Relaxed crystal structures

Mg2NbN3 (Cmc21), relaxed in HSE06:
{"group": "Cmc2_1", "cell": {"a": 10.112, "b": 5.954, "c": 5.214}, "sites": [["Nb", "4a", 0, 0.331, 0], ["Mg", "8b", 0.169, 0.8379, 0.9998], ["N", "8b", 0.1551, 0.8241, 0.4034], ["N", "4a", 0, 0.3502, 0.3797]]}

Mg2SbN3 (Cc), relaxed in HSE06:
{"group": "Cc", "cell": {"a": 10.202, "b": 5.909, "c": 6.278, "beta": 121.96}, "sites": [["Sb", "4a", 0, 0.0856, 0], ["Mg", "4a", 0.3472, 0.0854, 0.0167], ["Mg", "4a", 0.6746, 0.0762, 0.004], ["N", "4a", 0.1289, 0.0735, 0.3843], ["N", "4a", 0.4737, 0.0964, 0.4069], ["N", "4a", 0.8115, 0.0832, 0.3946]]}

Mg2AsN3 (Cc), relaxed in HSE06:
{"group": "Cc", "cell": {"a": 9.933, "b": 5.73, "c": 5.868, "beta": 122.02}, "sites": [["As", "4a", 0, 0.0758, 0], ["Mg", "4a", 0.3479, 0.089, 0.0226], ["Mg", "4a", 0.6705, 0.0766, -0.0388], ["N", "4a", 0.1212, 0.0535, 0.3755], ["N", "4a", 0.4845, 0.121, 0.4404], ["N", "4a", 0.8252, 0.083, 0.3751]]}

Mg2NbN3 (Cmc21), relaxed in HSE06:
{"group": "Cmc2_1", "cell": {"a": 3.443, "b": 17.65, "c": 5.141}, "sites": [["Nb", "4a", 0, 0.1126, 0.01], ["Mg", "4a", 0, 0.4439, -0.0062], ["Mg", "4a", 0, 0.7768, 0.0035], ["N", "4a", 0, 0.1105, 0.377], ["N", "4a", 0, 0.4388, 0.4056], ["N", "4a", 0, 0.7851, 0.4161]]}

Mg2AsN3 (Cmc21), relaxed in HSE06:
{"group": "Cmc2_1", "cell": {"a": 3.149, "b": 17.322, "c": 5.267}, "sites": [["As", "4a", 0, 0.1173, 0.015], ["Mg", "4a", 0, 0.4446, -0.0057], ["Mg", "4a", 0, 0.7776, 0.0003], ["N", "4a", 0, 0.112, 0.3467], ["N", "4a", 0, 0.4364, 0.3983], ["N", "4a", 0, 0.7902, 0.3911]]}

Mg2AsN3 (Cc), relaxed in r2SCAN:
{"group": "Cc", "cell": {"a": 9.954, "b": 5.735, "c": 5.888, "beta": 122.08}, "sites": [["As", "4a", 0, 0.076, 0], ["Mg", "4a", 0.3481, 0.0894, 0.0225], ["Mg", "4a", 0.6706, 0.0767, -0.0397], ["N", "4a", 0.1224, 0.054, 0.3766], ["N", "4a", 0.4847, 0.1199, 0.4401], ["N", "4a", 0.8249, 0.0832, 0.3738]]}
